Relaxed crystal structures

HoAl3 (P63/mmc), relaxed in r2SCAN:
{"group": "P6_3/mmc", "cell": {"a": 6.22, "c": 4.584}, "sites": [["Ho", "2c", "1/3", "2/3", 0.25], ["Al", "6h", 0.8538, 0.7076, 0.25]]}

PmAl3 (R-3m), relaxed in r2SCAN:
{"group": "R-3m", "cell": {"a": 6.359, "c": 21.019}, "sites": [["Pm", "3a", 0, 0, 0], ["Pm", "6c", 0, 0, 0.2157], ["Al", "9e", 0.5, 0, 0], ["Al", "18h", 0.4738, 0.5262, 0.2237]]}

AcAl3 (Cmcm), relaxed in r2SCAN:
{"group": "Cmcm", "cell": {"a": 4.581, "b": 18.791, "c": 4.499}, "sites": [["Ac", "4c", 0, 0.1055, 0.25], ["Al", "4c", 0, 0.3278, 0.25], ["Al", "4c", 0, 0.4668, 0.25], ["Al", "4c", 0, 0.7506, 0.25]]}
